Relaxed structures from a DFT study of the gas-phase reaction HF + cyclo[OSiH2OSiH2OSiH2] → HOSiH2OSiH2OSiH2F; second reactant: a molecular model of a siloxane ring of three Si, surface modeled: silica

They can include metastable forms and fragments. Learned potentials proposed many of the starting structures.

A free molecule (1 F, 7 H, 3 O and 3 Si atoms, singlet), relaxed in ωB97X-D3(BJ):
14
pbc="F F F"
O -1.256 -1.164 -0.973
H -1.778 -0.358 -0.87
Si -0.809 -1.975 0.382
H -0.32 -3.293 -0.073
H -1.932 -2.094 1.341
O 0.404 -1.189 1.163
Si 1.527 -0.074 0.782
H 2.387 0.143 1.961
H 2.304 -0.511 -0.402
O 0.812 1.362 0.426
Si -0.066 2.131 -0.693
H -0.032 3.582 -0.431
H 0.364 1.768 -2.059
F -1.606 1.672 -0.555
